Relaxed structures from a DFT study of these cases:
- H2 adsorbed on a full inhibitor layer of ethanol (bound by EtOH → C2H5O* + ½ H2; 5.7 per nm²) on bare Ru(0001)
- the reaction C2H5O* + H2 → EtOH + H* at a full inhibitor layer of ethanol (bound by EtOH → C2H5O* + ½ H2; 5.7 per nm²) on bare Ru(0001)

They can include metastable forms and reference structures, such as a clean host or a free molecule. Learned potentials proposed many of the starting structures, and made any amorphous part.

A slab (C18H47O9Ru100), relaxed in r2SCAN+rVV10 with the first 50 atoms held:
174
Lattice="13.485 0 0 -6.7425 11.6784 0 0 0 27.5" pbc="T T F"
Ru 0 1.557 6
Ru 2.697 1.557 6
Ru 5.394 1.557 6
Ru 8.091 1.557 6
Ru 10.788 1.557 6
Ru -1.349 3.893 6
Ru 1.348 3.893 6
Ru 4.045 3.893 6
Ru 6.742 3.893 6
Ru 9.439 3.893 6
Ru -2.697 6.229 6
Ru 0 6.229 6
Ru 2.697 6.229 6
Ru 5.394 6.229 6
Ru 8.091 6.229 6
Ru -4.046 8.564 6
Ru -1.349 8.564 6
Ru 1.348 8.564 6
Ru 4.045 8.564 6
Ru 6.742 8.564 6
Ru -5.394 10.9 6
Ru -2.697 10.9 6
Ru 0 10.9 6
Ru 2.697 10.9 6
Ru 5.394 10.9 6
Ru 1.348 0.779 8.126
Ru 4.045 0.779 8.126
Ru 6.742 0.779 8.126
Ru 9.439 0.779 8.126
Ru 12.136 0.779 8.126
Ru 0 3.114 8.126
Ru 2.697 3.114 8.126
Ru 5.394 3.114 8.126
Ru 8.091 3.114 8.126
Ru 10.788 3.114 8.126
Ru -1.349 5.45 8.126
Ru 1.348 5.45 8.126
Ru 4.045 5.45 8.126
Ru 6.742 5.45 8.126
Ru 9.439 5.45 8.126
Ru -2.697 7.786 8.126
Ru 0 7.786 8.126
Ru 2.697 7.786 8.126
Ru 5.394 7.786 8.126
Ru 8.091 7.786 8.126
Ru -4.046 10.121 8.126
Ru -1.349 10.121 8.126
Ru 1.348 10.121 8.126
Ru 4.045 10.121 8.126
Ru 6.742 10.121 8.126
Ru 2.671 1.547 10.249
Ru 10.775 1.548 10.249
Ru 5.398 1.558 10.249
Ru 4.052 3.905 10.24
Ru 9.437 3.892 10.248
Ru 0.003 6.225 10.237
Ru 8.101 6.237 10.242
Ru -4.049 8.547 10.249
Ru -1.353 8.565 10.236
Ru 1.36 8.56 10.247
Ru 6.743 8.561 10.218
Ru -2.695 10.911 10.248
Ru -0.013 10.889 10.241
Ru 2.706 10.894 10.244
Ru 0.01 1.559 10.27
Ru 8.087 1.571 10.254
Ru -1.346 3.899 10.261
Ru 1.344 3.897 10.263
Ru 6.741 3.877 10.253
Ru -2.683 6.226 10.285
Ru 2.695 6.23 10.258
Ru 5.389 6.219 10.271
Ru 4.042 8.567 10.27
Ru -5.401 10.915 10.282
Ru 5.389 10.892 10.274
Ru 6.77 0.745 12.298
Ru 4.049 0.821 12.297
Ru 9.39 0.766 12.304
Ru 12.106 0.804 12.289
Ru 2.757 3.107 12.289
Ru 5.352 3.101 12.31
Ru 10.796 3.065 12.297
Ru 8.112 3.167 12.322
Ru 1.335 5.433 12.311
Ru 6.748 5.413 12.293
Ru 9.415 5.429 12.301
Ru -1.334 5.468 12.32
Ru 4.039 5.473 12.295
Ru 2.705 7.743 12.301
Ru -2.722 7.809 12.303
Ru 5.398 7.769 12.3
Ru 8.044 7.793 12.297
Ru -4.007 10.112 12.286
Ru -1.407 10.109 12.3
Ru 6.738 10.075 12.294
Ru 1.326 10.152 12.276
Ru 1.335 0.76 12.387
Ru -0.008 3.146 12.377
Ru -0.015 7.8 12.36
Ru 4.019 10.109 12.367
O 12.034 2.287 13.841
O 6.722 8.49 13.84
O 4.026 2.363 13.869
O 8.248 4.634 13.919
O 0.177 4.757 13.932
H -0.525 7.473 13.934
O -2.697 9.326 13.862
O 1.299 11.657 13.862
H 0.195 8.123 13.999
O 1.343 0.869 14.377
O 3.985 9.976 14.375
H 3.288 8.029 14.525
H 2.07 9.29 14.745
H -5.33 10.567 14.933
H 6.542 11.27 14.904
C 3.126 9.056 14.961
H 3.773 4.694 15.125
H -3.084 5.812 15.098
H 2.052 6.256 15.117
H 6.381 1.47 15.174
H 9.958 1.466 15.209
H 6.685 6.21 15.166
C -5.891 11.49 15.158
C 11.909 2.308 15.257
C 3.888 2.552 15.278
H 9.311 3.613 15.344
H 1.341 3.813 15.325
C 8.693 4.515 15.268
C 0.63 4.647 15.281
H 5.072 6.899 15.31
C 6.658 8.355 15.26
C -2.635 9.373 15.279
H -1.571 11.223 15.305
C 1.096 11.589 15.269
H 5.403 4.069 15.405
H -3.318 11.402 15.362
H 11.22 0.267 15.453
H 2.84 2.364 15.527
H -1.895 3.317 15.543
H 0.43 10.74 15.468
H 8.917 6.639 15.578
C 6.107 7.003 15.644
H -1.787 8.756 15.605
H 6.025 9.166 15.63
C 10.909 1.281 15.714
H 7.965 2.014 15.711
H -0.582 2.125 15.668
C 4.349 3.935 15.666
C 9.494 5.722 15.705
H 7.671 8.494 15.655
H -3.553 8.921 15.676
C -2.484 10.803 15.729
H 2.06 11.377 15.736
C 7.247 1.199 15.783
H 4.488 1.791 15.784
C 1.264 5.92 15.796
H -0.227 4.39 15.908
H 7.811 4.376 15.906
H 0.529 6.721 15.89
C 3.306 8.981 16.471
C 0.969 0.11 16.646
H 4.223 4.1 16.74
H 6.146 6.866 16.729
H 4.289 8.601 16.747
H 6.936 1.095 16.826
H 10.753 1.348 16.795
H 9.775 5.625 16.758
H 1.702 5.736 16.781
H -2.437 10.874 16.819
H 2.001 0.337 16.919
H 0.349 0.958 16.94
H 2.549 8.325 16.907
H 3.194 9.976 16.908
H -6.099 10.92 17.225

A slab (C18H47O9Ru100), relaxed in r2SCAN+rVV10 with the first 50 atoms held:
174
Lattice="13.485 0 0 -6.7425 11.6784 0 0 0 27.5" pbc="T T F"
Ru 0 1.557 6
Ru 2.697 1.557 6
Ru 5.394 1.557 6
Ru 8.091 1.557 6
Ru 10.788 1.557 6
Ru -1.349 3.893 6
Ru 1.348 3.893 6
Ru 4.045 3.893 6
Ru 6.742 3.893 6
Ru 9.439 3.893 6
Ru -2.697 6.229 6
Ru 0 6.229 6
Ru 2.697 6.229 6
Ru 5.394 6.229 6
Ru 8.091 6.229 6
Ru -4.046 8.564 6
Ru -1.349 8.564 6
Ru 1.348 8.564 6
Ru 4.045 8.564 6
Ru 6.742 8.564 6
Ru -5.394 10.9 6
Ru -2.697 10.9 6
Ru 0 10.9 6
Ru 2.697 10.9 6
Ru 5.394 10.9 6
Ru 1.348 0.779 8.126
Ru 4.045 0.779 8.126
Ru 6.742 0.779 8.126
Ru 9.439 0.779 8.126
Ru 12.136 0.779 8.126
Ru 0 3.114 8.126
Ru 2.697 3.114 8.126
Ru 5.394 3.114 8.126
Ru 8.091 3.114 8.126
Ru 10.788 3.114 8.126
Ru -1.349 5.45 8.126
Ru 1.348 5.45 8.126
Ru 4.045 5.45 8.126
Ru 6.742 5.45 8.126
Ru 9.439 5.45 8.126
Ru -2.697 7.786 8.126
Ru 0 7.786 8.126
Ru 2.697 7.786 8.126
Ru 5.394 7.786 8.126
Ru 8.091 7.786 8.126
Ru -4.046 10.121 8.126
Ru -1.349 10.121 8.126
Ru 1.348 10.121 8.126
Ru 4.045 10.121 8.126
Ru 6.742 10.121 8.126
Ru 2.683 1.542 10.243
Ru 0.019 1.552 10.244
Ru 5.402 1.554 10.248
Ru 10.774 1.55 10.245
Ru -1.351 3.904 10.245
Ru 4.053 3.9 10.232
Ru 9.442 3.888 10.247
Ru 0.001 6.223 10.241
Ru 8.102 6.238 10.24
Ru -4.051 8.552 10.248
Ru -1.333 8.566 10.24
Ru 6.742 8.563 10.219
Ru -0.008 10.892 10.248
Ru 2.708 10.893 10.243
Ru 8.091 1.57 10.258
Ru 1.345 3.896 10.255
Ru 6.743 3.879 10.252
Ru -2.691 6.217 10.257
Ru 2.7 6.228 10.261
Ru 5.393 6.22 10.269
Ru 1.347 8.566 10.273
Ru 4.044 8.571 10.264
Ru -5.398 10.916 10.279
Ru -2.688 10.906 10.25
Ru 5.389 10.896 10.276
Ru 6.774 0.74 12.302
Ru 4.061 0.815 12.299
Ru 9.392 0.77 12.302
Ru 12.13 0.818 12.282
Ru -0.052 3.115 12.325
Ru 2.761 3.089 12.315
Ru 5.35 3.104 12.3
Ru 10.829 3.087 12.298
Ru 8.112 3.162 12.321
Ru 1.38 5.442 12.328
Ru 6.761 5.416 12.293
Ru 9.408 5.426 12.29
Ru -1.332 5.519 12.33
Ru 4.066 5.474 12.318
Ru 0 7.721 12.335
Ru -2.73 7.809 12.27
Ru 2.696 7.77 12.314
Ru 5.407 7.78 12.298
Ru 8.046 7.796 12.295
Ru -4.002 10.114 12.282
Ru -1.39 10.096 12.318
Ru 1.328 10.135 12.296
Ru 6.74 10.082 12.292
Ru 1.342 0.752 12.377
Ru 4.029 10.116 12.374
H 1.346 3.834 13.325
H 2.706 6.22 13.401
O -1.365 2.376 13.846
O 6.721 8.491 13.842
O -2.708 9.317 13.845
O 8.067 0.007 13.856
O 4.042 2.364 13.876
O 8.244 4.663 13.91
O -0.894 6.71 14.039
O 1.364 0.836 14.358
O 4.091 10.157 14.374
H 3.451 8.243 14.808
H 2.205 9.474 14.865
H -5.268 10.536 14.908
H 6.588 11.209 14.878
H 0.299 5.283 14.964
H -3.178 6.052 14.985
C 3.265 9.296 15.103
C -5.849 11.446 15.134
H 6.313 1.461 15.207
H 3.716 4.73 15.153
C -0.284 6.182 15.212
H 6.6 6.235 15.217
H 1.449 7.43 15.228
C 7.96 0.094 15.273
H 7.89 2.231 15.305
C -1.308 2.546 15.26
C 3.826 2.582 15.276
C 8.709 4.639 15.259
H 5.006 6.966 15.348
C 6.626 8.385 15.262
C -2.698 9.322 15.266
H 9.389 3.786 15.368
H 5.346 4.094 15.425
H -1.427 11.036 15.399
H -3.151 11.411 15.378
H 2.76 2.425 15.463
H -1.564 3.589 15.48
H 8.78 6.781 15.481
H 10.201 1.799 15.605
H -0.27 2.369 15.558
C 9.428 5.916 15.623
H -1.947 8.596 15.593
H -3.679 8.976 15.612
H 6.003 9.216 15.599
H 0.642 10.906 15.623
H 8.968 0.016 15.683
H 11.451 0.556 15.65
C 7.301 1.389 15.667
C 4.29 3.961 15.678
C 6.043 7.055 15.675
H 7.632 8.519 15.675
H 4.382 1.815 15.824
C -2.404 10.714 15.764
C 11.223 1.588 15.929
H 7.845 4.47 15.914
H -1.094 5.874 15.888
C 0.613 7.194 15.885
H 0.078 8.121 16.107
C 1.001 0.072 16.621
C 3.471 9.438 16.606
H 9.746 5.885 16.67
H 7.201 1.463 16.754
H 4.163 4.105 16.754
H 1.006 6.784 16.819
H 6.082 6.944 16.762
H 2.027 0.323 16.893
H 0.359 0.907 16.906
H 4.464 9.109 16.913
H 3.351 10.477 16.918
H -2.408 10.752 16.857
H 11.272 1.689 17.017
H 2.734 8.832 17.139
H -6.049 10.877 17.203

A slab (C18H45O9Ru100), relaxed in r2SCAN+rVV10 with the first 50 atoms held:
172
Lattice="13.485 0 0 -6.7425 11.6784 0 0 0 27.5" pbc="T T F"
Ru 0 1.557 6
Ru 2.697 1.557 6
Ru 5.394 1.557 6
Ru 8.091 1.557 6
Ru 10.788 1.557 6
Ru -1.349 3.893 6
Ru 1.348 3.893 6
Ru 4.045 3.893 6
Ru 6.742 3.893 6
Ru 9.439 3.893 6
Ru -2.697 6.229 6
Ru 0 6.229 6
Ru 2.697 6.229 6
Ru 5.394 6.229 6
Ru 8.091 6.229 6
Ru -4.046 8.564 6
Ru -1.349 8.564 6
Ru 1.348 8.564 6
Ru 4.045 8.564 6
Ru 6.742 8.564 6
Ru -5.394 10.9 6
Ru -2.697 10.9 6
Ru 0 10.9 6
Ru 2.697 10.9 6
Ru 5.394 10.9 6
Ru 1.348 0.779 8.126
Ru 4.045 0.779 8.126
Ru 6.742 0.779 8.126
Ru 9.439 0.779 8.126
Ru 12.136 0.779 8.126
Ru 0 3.114 8.126
Ru 2.697 3.114 8.126
Ru 5.394 3.114 8.126
Ru 8.091 3.114 8.126
Ru 10.788 3.114 8.126
Ru -1.349 5.45 8.126
Ru 1.348 5.45 8.126
Ru 4.045 5.45 8.126
Ru 6.742 5.45 8.126
Ru 9.439 5.45 8.126
Ru -2.697 7.786 8.126
Ru 0 7.786 8.126
Ru 2.697 7.786 8.126
Ru 5.394 7.786 8.126
Ru 8.091 7.786 8.126
Ru -4.046 10.121 8.126
Ru -1.349 10.121 8.126
Ru 1.348 10.121 8.126
Ru 4.045 10.121 8.126
Ru 6.742 10.121 8.126
Ru 0.017 1.548 10.245
Ru 2.68 1.547 10.245
Ru 10.775 1.549 10.249
Ru -1.353 3.906 10.242
Ru 4.054 3.903 10.242
Ru 9.439 3.887 10.249
Ru 0.004 6.226 10.223
Ru 8.103 6.238 10.244
Ru -4.05 8.55 10.242
Ru 6.744 8.559 10.218
Ru -0.007 10.896 10.247
Ru 2.708 10.89 10.244
Ru 5.4 1.555 10.254
Ru 8.089 1.571 10.258
Ru 1.355 3.9 10.276
Ru 6.74 3.877 10.255
Ru -2.694 6.218 10.27
Ru 2.701 6.219 10.268
Ru 5.387 6.22 10.278
Ru -1.332 8.562 10.251
Ru 1.344 8.563 10.274
Ru 4.047 8.569 10.267
Ru -5.396 10.914 10.282
Ru -2.69 10.908 10.253
Ru 5.389 10.893 10.279
Ru 6.777 0.75 12.305
Ru 4.047 0.824 12.3
Ru 9.393 0.766 12.304
Ru 12.125 0.816 12.287
Ru -0.032 3.096 12.282
Ru 2.749 3.112 12.293
Ru 5.353 3.1 12.315
Ru 10.836 3.087 12.299
Ru 8.106 3.162 12.324
Ru 6.761 5.417 12.295
Ru 9.421 5.424 12.298
Ru -1.325 5.467 12.307
Ru 1.344 5.457 12.329
Ru 4.029 5.477 12.306
Ru -2.721 7.813 12.288
Ru 0.017 7.752 12.32
Ru 2.727 7.769 12.299
Ru 5.397 7.765 12.31
Ru 8.051 7.793 12.298
Ru -3.999 10.106 12.286
Ru -1.383 10.082 12.315
Ru 1.319 10.142 12.297
Ru 6.741 10.075 12.29
Ru 1.341 0.76 12.38
Ru 4.027 10.116 12.372
O -1.343 2.385 13.845
O 6.727 8.485 13.841
O 4.014 2.381 13.876
O 8.236 4.652 13.916
O -0.025 6.163 13.853
O -2.684 9.304 13.861
O 1.316 11.677 13.863
O 1.352 0.839 14.363
O 4.06 10.1 14.373
H 3.394 8.169 14.699
H 2.166 9.418 14.837
H -5.266 10.539 14.912
H 6.584 11.193 14.858
H -3.189 5.986 15.007
H 3.627 4.75 15.057
C 3.228 9.214 15.056
C -5.861 11.444 15.131
H 6.333 1.48 15.203
H 6.616 6.226 15.2
C 7.914 0.035 15.278
C -1.377 2.503 15.262
C 3.799 2.617 15.27
C 8.69 4.592 15.266
C -0.046 5.964 15.266
C 6.66 8.373 15.262
C -2.581 9.353 15.277
H -1.506 11.199 15.28
H 10.141 1.688 15.43
H 7.933 2.17 15.43
H 9.357 3.727 15.362
H 5.269 4.181 15.401
H 5.03 6.969 15.368
H -3.253 11.388 15.379
H 2.74 2.426 15.468
H -1.675 3.531 15.504
H 0.165 4.906 15.452
H 11.417 0.483 15.574
H -0.357 2.34 15.621
C 4.212 4.022 15.633
H -1.059 6.186 15.62
H 1.974 6.616 15.584
H 8.796 6.728 15.56
H -1.723 8.734 15.575
H 6.05 9.207 15.618
H 0.553 10.857 15.576
C 7.29 1.337 15.71
C 9.43 5.848 15.663
C 6.075 7.045 15.676
H 0.761 7.897 15.732
H 7.676 8.498 15.654
H -3.489 8.905 15.7
C -2.412 10.784 15.724
H 2.163 11.582 15.717
C 11.137 1.505 15.841
H 4.386 1.884 15.833
H 7.82 4.424 15.914
C 0.969 6.846 15.945
C 0.963 0.065 16.621
C 3.453 9.283 16.561
H 4.049 4.209 16.699
H 9.769 5.776 16.701
H 7.134 1.356 16.792
H 6.134 6.924 16.762
H 4.441 8.92 16.842
H -2.341 10.852 16.813
H 1.978 0.352 16.904
H 0.288 0.872 16.906
H 11.089 1.597 16.931
H 3.365 10.315 16.907
H 0.941 6.692 17.027
H 2.709 8.68 17.087
H -6.059 10.855 17.194

A slab (C16H41O8Ru100), relaxed in r2SCAN+rVV10 with the first 50 atoms held:
165
Lattice="13.485 0 0 -6.7425 11.6784 0 0 0 27.5" pbc="T T F"
Ru 0 1.557 6
Ru 2.697 1.557 6
Ru 5.394 1.557 6
Ru 8.091 1.557 6
Ru 10.788 1.557 6
Ru -1.349 3.893 6
Ru 1.348 3.893 6
Ru 4.045 3.893 6
Ru 6.742 3.893 6
Ru 9.439 3.893 6
Ru -2.697 6.229 6
Ru 0 6.229 6
Ru 2.697 6.229 6
Ru 5.394 6.229 6
Ru 8.091 6.229 6
Ru -4.046 8.564 6
Ru -1.349 8.564 6
Ru 1.348 8.564 6
Ru 4.045 8.564 6
Ru 6.742 8.564 6
Ru -5.394 10.9 6
Ru -2.697 10.9 6
Ru 0 10.9 6
Ru 2.697 10.9 6
Ru 5.394 10.9 6
Ru 1.348 0.779 8.126
Ru 4.045 0.779 8.126
Ru 6.742 0.779 8.126
Ru 9.439 0.779 8.126
Ru 12.136 0.779 8.126
Ru 0 3.114 8.126
Ru 2.697 3.114 8.126
Ru 5.394 3.114 8.126
Ru 8.091 3.114 8.126
Ru 10.788 3.114 8.126
Ru -1.349 5.45 8.126
Ru 1.348 5.45 8.126
Ru 4.045 5.45 8.126
Ru 6.742 5.45 8.126
Ru 9.439 5.45 8.126
Ru -2.697 7.786 8.126
Ru 0 7.786 8.126
Ru 2.697 7.786 8.126
Ru 5.394 7.786 8.126
Ru 8.091 7.786 8.126
Ru -4.046 10.121 8.126
Ru -1.349 10.121 8.126
Ru 1.348 10.121 8.126
Ru 4.045 10.121 8.126
Ru 6.742 10.121 8.126
Ru 2.682 1.548 10.242
Ru 10.777 1.55 10.249
Ru 0.016 1.553 10.242
Ru 5.396 1.558 10.245
Ru -1.353 3.901 10.248
Ru 4.057 3.905 10.239
Ru 0.003 6.224 10.222
Ru 8.101 6.239 10.248
Ru -4.053 8.553 10.241
Ru -1.333 8.566 10.248
Ru 6.748 8.562 10.213
Ru -0.01 10.897 10.245
Ru 2.709 10.892 10.245
Ru 8.089 1.572 10.254
Ru 1.355 3.904 10.284
Ru 6.74 3.879 10.256
Ru 9.441 3.886 10.254
Ru -2.696 6.218 10.268
Ru 2.696 6.216 10.269
Ru 5.387 6.223 10.278
Ru 1.346 8.566 10.268
Ru 4.05 8.571 10.268
Ru -5.398 10.909 10.263
Ru -2.691 10.907 10.257
Ru 5.391 10.889 10.28
Ru 1.344 0.72 12.297
Ru 4.022 0.823 12.307
Ru 6.779 0.751 12.298
Ru 9.39 0.773 12.301
Ru 12.157 0.808 12.297
Ru -0.036 3.068 12.333
Ru 2.762 3.087 12.325
Ru 5.354 3.102 12.31
Ru 10.832 3.082 12.306
Ru 8.106 3.164 12.323
Ru 6.759 5.419 12.302
Ru 9.42 5.428 12.301
Ru -1.339 5.477 12.306
Ru 4.047 5.491 12.304
Ru -2.719 7.814 12.286
Ru 0.013 7.759 12.312
Ru 2.725 7.766 12.297
Ru 5.391 7.767 12.314
Ru 8.054 7.803 12.3
Ru -4.009 10.133 12.311
Ru -1.388 10.082 12.314
Ru 1.316 10.145 12.295
Ru 6.762 10.126 12.32
Ru 1.333 5.483 12.371
Ru 4.022 10.111 12.369
H 1.382 3.833 13.322
O 6.733 8.572 13.806
O 12.117 2.334 13.869
O 4.045 2.364 13.903
O 8.213 4.65 13.91
O -0.076 6.224 13.86
O -2.679 9.307 13.861
O 1.282 11.674 13.865
O 4.032 10.074 14.366
H 3.365 8.146 14.703
H 2.137 9.398 14.83
H 3.602 4.76 15.03
H -3.186 5.897 15.035
H 6.267 1.519 15.099
C 3.199 9.195 15.05
C 6.728 8.575 15.236
C 12.131 2.325 15.293
C 3.775 2.629 15.28
C 8.634 4.575 15.268
C -0.134 6.04 15.272
H 6.704 6.428 15.298
C -2.585 9.334 15.278
H -2.033 11.401 15.336
C 1.01 11.664 15.262
H 2.706 2.454 15.45
H 9.266 3.686 15.38
H 5.232 4.202 15.436
H 11.326 0.333 15.459
H 10.118 1.616 15.451
H 7.865 2.11 15.541
H 0.001 4.97 15.468
H 5.12 7.167 15.488
H 0.32 10.832 15.461
H -3.767 11.113 15.511
H -0.34 2.053 15.612
H -1.565 3.345 15.636
C 4.169 4.043 15.636
H -1.137 6.33 15.607
H 1.917 6.573 15.614
H 8.822 6.709 15.551
H 7.762 8.737 15.564
H -1.598 8.94 15.556
H 6.121 9.427 15.552
C 7.155 1.299 15.698
C 9.416 5.803 15.675
H -3.347 8.656 15.682
C 11.112 1.344 15.816
C 6.174 7.267 15.752
H 0.778 7.92 15.754
C -2.777 10.741 15.79
H 1.949 11.466 15.784
H 4.336 1.909 15.886
H 7.744 4.443 15.897
C 0.923 6.858 15.966
C 3.427 9.278 16.554
H 3.971 4.245 16.692
H 9.731 5.724 16.72
H 6.881 1.268 16.757
H 6.277 7.206 16.839
H 4.445 8.993 16.82
H 11.098 1.351 16.91
H 3.265 10.299 16.906
H -2.672 10.778 16.877
H 0.873 6.704 17.047
H 2.738 8.618 17.085

A slab (C16H41O8Ru100), relaxed in r2SCAN+rVV10 with the first 50 atoms held:
165
Lattice="13.485 0 0 -6.7425 11.6784 0 0 0 27.5" pbc="T T F"
Ru 0 1.557 6
Ru 2.697 1.557 6
Ru 5.394 1.557 6
Ru 8.091 1.557 6
Ru 10.788 1.557 6
Ru -1.348 3.893 6
Ru 1.348 3.893 6
Ru 4.045 3.893 6
Ru 6.742 3.893 6
Ru 9.44 3.893 6
Ru -2.697 6.228 6
Ru 0 6.228 6
Ru 2.697 6.228 6
Ru 5.394 6.228 6
Ru 8.091 6.228 6
Ru -4.045 8.564 6
Ru -1.348 8.564 6
Ru 1.348 8.564 6
Ru 4.045 8.564 6
Ru 6.742 8.564 6
Ru -5.394 10.9 6
Ru -2.697 10.9 6
Ru 0 10.9 6
Ru 2.697 10.9 6
Ru 5.394 10.9 6
Ru 1.348 0.779 8.126
Ru 4.045 0.779 8.126
Ru 6.742 0.779 8.126
Ru 9.44 0.779 8.126
Ru 12.136 0.779 8.126
Ru 0 3.114 8.126
Ru 2.697 3.114 8.126
Ru 5.394 3.114 8.126
Ru 8.091 3.114 8.126
Ru 10.788 3.114 8.126
Ru -1.348 5.45 8.126
Ru 1.348 5.45 8.126
Ru 4.045 5.45 8.126
Ru 6.742 5.45 8.126
Ru 9.44 5.45 8.126
Ru -2.697 7.786 8.126
Ru 0 7.786 8.126
Ru 2.697 7.786 8.126
Ru 5.394 7.786 8.126
Ru 8.091 7.786 8.126
Ru -4.045 10.121 8.126
Ru -1.348 10.121 8.126
Ru 1.348 10.121 8.126
Ru 4.045 10.121 8.126
Ru 6.742 10.121 8.126
Ru 5.395 1.557 10.246
Ru 10.776 1.55 10.249
Ru -1.356 3.898 10.24
Ru 4.057 3.903 10.236
Ru 0.004 6.222 10.224
Ru 8.102 6.24 10.247
Ru -4.052 8.552 10.24
Ru -1.332 8.564 10.25
Ru 6.749 8.561 10.212
Ru -0.009 10.895 10.246
Ru 2.708 10.891 10.244
Ru 2.682 1.547 10.25
Ru 0.017 1.55 10.253
Ru 8.088 1.571 10.253
Ru 1.354 3.898 10.287
Ru 6.741 3.88 10.255
Ru 9.44 3.888 10.252
Ru -2.695 6.218 10.269
Ru 2.698 6.216 10.268
Ru 5.387 6.222 10.278
Ru 1.344 8.564 10.27
Ru 4.051 8.57 10.269
Ru -5.397 10.907 10.257
Ru -2.691 10.907 10.257
Ru 5.393 10.89 10.281
Ru 1.345 0.717 12.323
Ru 6.776 0.75 12.297
Ru 4.04 0.819 12.312
Ru 9.39 0.771 12.302
Ru 12.139 0.803 12.303
Ru -0.037 3.081 12.333
Ru 2.757 3.107 12.33
Ru 5.356 3.101 12.31
Ru 10.825 3.082 12.303
Ru 8.106 3.161 12.321
Ru 6.759 5.422 12.301
Ru 9.417 5.43 12.299
Ru -1.323 5.47 12.306
Ru 1.336 5.47 12.332
Ru 4.031 5.486 12.305
Ru -2.719 7.814 12.287
Ru 0.015 7.754 12.317
Ru 2.726 7.767 12.297
Ru 5.394 7.766 12.312
Ru 8.056 7.805 12.3
Ru -4.009 10.13 12.308
Ru -1.389 10.082 12.315
Ru 1.315 10.143 12.295
Ru 6.761 10.125 12.318
Ru 4.022 10.112 12.369
H 1.35 2.343 13.32
O 6.735 8.57 13.807
O 4.077 2.377 13.902
O 12.088 2.354 13.867
O 8.215 4.65 13.91
O -0.039 6.183 13.857
O -2.681 9.31 13.862
O 1.287 11.671 13.86
O 4.034 10.077 14.365
H 3.388 8.144 14.712
H 2.146 9.383 14.833
H 3.615 4.766 15.035
H -3.171 5.884 15.037
H 6.279 1.508 15.104
C 3.21 9.192 15.055
C 6.736 8.576 15.237
C 12.125 2.335 15.289
C 3.816 2.638 15.281
C 8.637 4.575 15.268
C -0.097 6 15.269
H 6.713 6.429 15.304
C -2.588 9.336 15.279
H -2.004 11.395 15.339
C 1.03 11.661 15.26
H 11.311 0.346 15.443
H 9.265 3.683 15.382
H 5.254 4.229 15.432
H 10.112 1.637 15.502
H 7.876 2.109 15.532
H 2.75 2.452 15.457
H 0.051 4.932 15.468
H 8.839 6.709 15.541
H 5.13 7.167 15.501
H 0.347 10.826 15.467
H -3.743 11.134 15.506
H -0.34 2.059 15.587
H -1.562 3.353 15.646
C 4.194 4.056 15.638
H -1.104 6.279 15.602
H 1.947 6.556 15.614
H 7.771 8.74 15.56
H -1.607 8.928 15.558
H 6.129 9.428 15.553
C 7.172 1.295 15.697
C 9.426 5.799 15.672
H 0.793 7.892 15.742
H -3.36 8.67 15.682
C 11.116 1.351 15.826
C 6.186 7.269 15.759
C -2.76 10.747 15.789
H 1.976 11.469 15.771
H 4.387 1.923 15.882
H 7.748 4.448 15.898
C 0.949 6.833 15.961
C 3.438 9.283 16.558
H 3.999 4.252 16.696
H 9.735 5.724 16.719
H 6.906 1.266 16.758
H 6.294 7.21 16.845
H 4.459 9.015 16.825
H 11.14 1.336 16.919
H 3.26 10.302 16.908
H -2.659 10.782 16.877
H 0.898 6.685 17.043
H 2.759 8.614 17.091
